Relaxed surfaces of Fe3GaAl2 (P4/mmm)

Miller indices refer to the conventional cell with roughly a = 2.6 Å, c = 11.2 Å. A slab's termination, or an adsorbate's site, needn't be the most stable one. Unless it was free, the lattice is the bulk crystal's, which may come from another functional.

A (110) slab (24 Al, 36 Fe and 12 Ga atoms), relaxed in r2SCAN:
72
Lattice="3.702 0 0 0 22.4235 0 0 0 23.3951" pbc="T T F"
Ga 1.856 5.599 6.806
Ga 1.856 16.814 6.806
Al 1.856 1.878 6.893
Al 1.856 9.323 6.891
Al 1.856 13.091 6.891
Al 1.856 20.535 6.893
Fe 0.004 3.776 7.154
Fe 0.003 7.424 7.153
Fe 0.004 11.207 7.172
Fe 0.003 14.989 7.153
Fe 0.004 18.638 7.154
Fe 0.004 22.418 7.173
Al 0.004 1.872 8.872
Fe 1.856 3.734 8.929
Ga 0.004 5.602 8.895
Fe 1.857 7.469 8.928
Al 0.005 9.33 8.871
Fe 1.857 11.207 8.903
Al 0.005 13.083 8.871
Fe 1.857 14.944 8.928
Ga 0.004 16.812 8.895
Fe 1.856 18.68 8.929
Al 0.004 20.542 8.872
Fe 1.855 22.418 8.905
Al 1.856 1.851 10.745
Ga 1.856 5.601 10.747
Al 1.856 9.351 10.743
Fe 0.004 11.207 10.745
Al 1.856 13.062 10.743
Ga 1.856 16.812 10.747
Al 1.856 20.562 10.745
Fe 0.004 22.418 10.745
Fe 0.004 3.72 10.758
Fe 0.004 7.483 10.759
Fe 0.004 14.93 10.759
Fe 0.004 18.693 10.758
Al 0.004 1.851 12.601
Fe 1.857 3.72 12.587
Ga 0.005 5.601 12.599
Fe 1.856 7.483 12.587
Al 0.004 9.351 12.602
Fe 1.857 11.207 12.601
Al 0.004 13.062 12.602
Fe 1.856 14.93 12.587
Ga 0.005 16.812 12.599
Fe 1.857 18.693 12.587
Al 0.004 20.562 12.601
Fe 1.856 22.418 12.601
Fe 0.004 3.734 14.417
Fe 0.004 7.469 14.417
Fe 0.004 11.207 14.442
Fe 0.004 14.944 14.417
Fe 0.004 18.68 14.417
Fe 0.005 22.418 14.44
Al 1.857 1.872 14.474
Ga 1.856 5.602 14.45
Al 1.856 9.33 14.475
Al 1.856 13.083 14.475
Ga 1.856 16.812 14.45
Al 1.857 20.542 14.474
Fe 1.857 3.776 16.191
Fe 1.857 7.424 16.193
Fe 1.857 11.207 16.174
Fe 1.857 14.989 16.193
Fe 1.857 18.638 16.191
Fe 1.857 22.418 16.172
Al 0.004 1.878 16.453
Ga 0.005 5.599 16.539
Al 0.004 9.323 16.455
Al 0.004 13.091 16.455
Ga 0.005 16.814 16.539
Al 0.004 20.535 16.453

A (103) slab (24 Al, 36 Fe and 12 Ga atoms), relaxed in r2SCAN:
72
Lattice="2.6177 0 0 0 27.3771 0 0 0 24.8674" pbc="T T F"
Ga 1.309 9.771 6.802
Ga 1.309 23.46 6.802
Al 1.309 0.622 6.868
Al 1.309 5.202 6.863
Al 1.309 14.311 6.868
Al 1.309 18.891 6.863
Fe 0 2.881 7.172
Fe 0 7.46 7.162
Fe 0 11.99 7.174
Fe 0 16.569 7.172
Fe 0 21.149 7.162
Fe 0 25.678 7.174
Fe 0 1.474 9.221
Al 1.309 3.788 9.175
Fe 0 6.044 9.221
Ga 1.309 8.368 9.179
Fe 0 10.604 9.247
Al 1.309 12.905 9.185
Fe 0 15.162 9.221
Al 1.309 17.477 9.175
Fe 0 19.732 9.221
Ga 1.309 22.057 9.179
Fe 0 24.293 9.247
Al 1.309 26.594 9.185
Al 1.309 2.274 11.339
Al 1.309 15.963 11.339
Fe 0 4.549 11.359
Ga 1.309 6.846 11.351
Fe 0 9.117 11.388
Al 1.309 11.408 11.363
Fe 0 13.676 11.365
Fe 0 18.238 11.359
Ga 1.309 20.534 11.351
Fe 0 22.805 11.388
Al 1.309 25.096 11.363
Fe 0 27.364 11.365
Al 1.309 0.779 13.504
Fe 0 3.07 13.479
Ga 1.309 5.341 13.516
Fe 0 7.638 13.509
Al 1.309 9.912 13.528
Fe 0 12.199 13.503
Al 1.309 14.467 13.504
Fe 0 16.759 13.479
Ga 1.309 19.029 13.516
Fe 0 21.326 13.509
Al 1.309 23.601 13.528
Fe 0 25.888 13.503
Fe 0 1.583 15.621
Fe 0 6.143 15.646
Fe 0 10.713 15.646
Fe 0 15.271 15.621
Fe 0 19.831 15.646
Fe 0 24.402 15.646
Ga 1.309 3.818 15.689
Al 1.309 8.399 15.693
Al 1.309 12.97 15.683
Ga 1.309 17.507 15.689
Al 1.309 22.087 15.693
Al 1.309 26.659 15.683
Fe 0 0.197 17.694
Fe 0 4.727 17.706
Fe 0 9.306 17.696
Fe 0 13.886 17.694
Fe 0 18.415 17.706
Fe 0 22.995 17.696
Al 1.309 6.985 18.005
Al 1.309 11.564 17.999
Al 1.309 20.673 18.005
Al 1.309 25.253 17.999
Ga 1.309 2.416 18.065
Ga 1.309 16.104 18.065

A (102) slab (20 Al, 30 Fe and 10 Ga atoms), relaxed in r2SCAN:
60
Lattice="2.6177 0 0 0 24.7478 0 0 0 25.9994" pbc="T T F"
Al 1.309 7.573 7.233
Fe 0 9.802 7.183
Al 1.309 20.156 7.531
Ga 1.309 3.233 8.002
Fe 0 5.45 7.991
Ga 1.309 15.746 8.035
Fe 0 17.952 8.087
Fe 0 1.071 8.755
Al 1.309 11.357 8.794
Fe 0 13.597 8.75
Al 1.309 23.602 8.85
Fe 0 8.971 9.407
Fe 0 21.408 9.434
Al 1.309 6.74 9.794
Al 1.309 19.192 9.941
Fe 0 4.502 10.279
Fe 0 16.935 10.343
Ga 1.309 2.301 10.594
Ga 1.309 14.741 10.636
Fe 0 0.031 11.026
Fe 0 12.444 10.963
Al 1.309 10.199 11.286
Al 1.309 22.536 11.351
Fe 0 7.921 11.768
Fe 0 20.308 11.888
Al 1.309 5.674 12.211
Al 1.309 18.067 12.312
Fe 0 3.443 12.641
Fe 0 15.828 12.707
Ga 1.309 1.204 13.002
Ga 1.309 13.578 13.002
Fe 0 11.327 13.298
Fe 0 23.713 13.364
Al 1.309 9.089 13.693
Al 1.309 21.482 13.794
Fe 0 6.848 14.116
Fe 0 19.235 14.237
Al 1.309 4.62 14.653
Al 1.309 16.957 14.719
Fe 0 2.377 14.979
Fe 0 14.711 15.041
Ga 1.309 0.107 15.41
Ga 1.309 12.415 15.368
Fe 0 10.221 15.661
Fe 0 22.654 15.725
Al 1.309 7.964 16.063
Al 1.309 20.416 16.21
Fe 0 5.748 16.57
Fe 0 18.185 16.597
Fe 0 1.337 17.249
Al 1.309 3.554 17.155
Al 1.309 15.799 17.21
Fe 0 13.559 17.254
Fe 0 9.204 17.917
Ga 1.309 11.41 17.969
Fe 0 21.705 18.013
Ga 1.309 23.923 18.003
Al 1.309 7 18.473
Fe 0 17.353 18.821
Al 1.309 19.582 18.772

A (001) slab (8 Al, 12 Fe and 4 Ga atoms), relaxed in r2SCAN:
24
Lattice="2.6177 0 0 0 5.2355 0 0 0 36.5635" pbc="T T F"
Ga 1.309 3.927 7.238
Fe 0 0.022 8.974
Fe 0 2.596 8.974
Al 1.309 1.309 10.817
Al 1.309 3.927 10.825
Fe 0 2.621 12.68
Fe 0 5.233 12.68
Al 1.309 1.309 14.54
Al 1.309 3.927 14.543
Fe 0 2.618 16.409
Fe 0 5.235 16.409
Ga 1.309 1.309 18.281
Ga 1.309 3.927 18.282
Fe 0 0.001 20.155
Fe 0 2.617 20.155
Al 1.309 1.309 22.021
Al 1.309 3.927 22.024
Fe 0 0.003 23.884
Fe 0 2.615 23.884
Al 1.309 1.309 25.739
Al 1.309 3.927 25.747
Fe 0 2.639 27.59
Fe 0 5.214 27.59
Ga 1.309 1.309 29.326
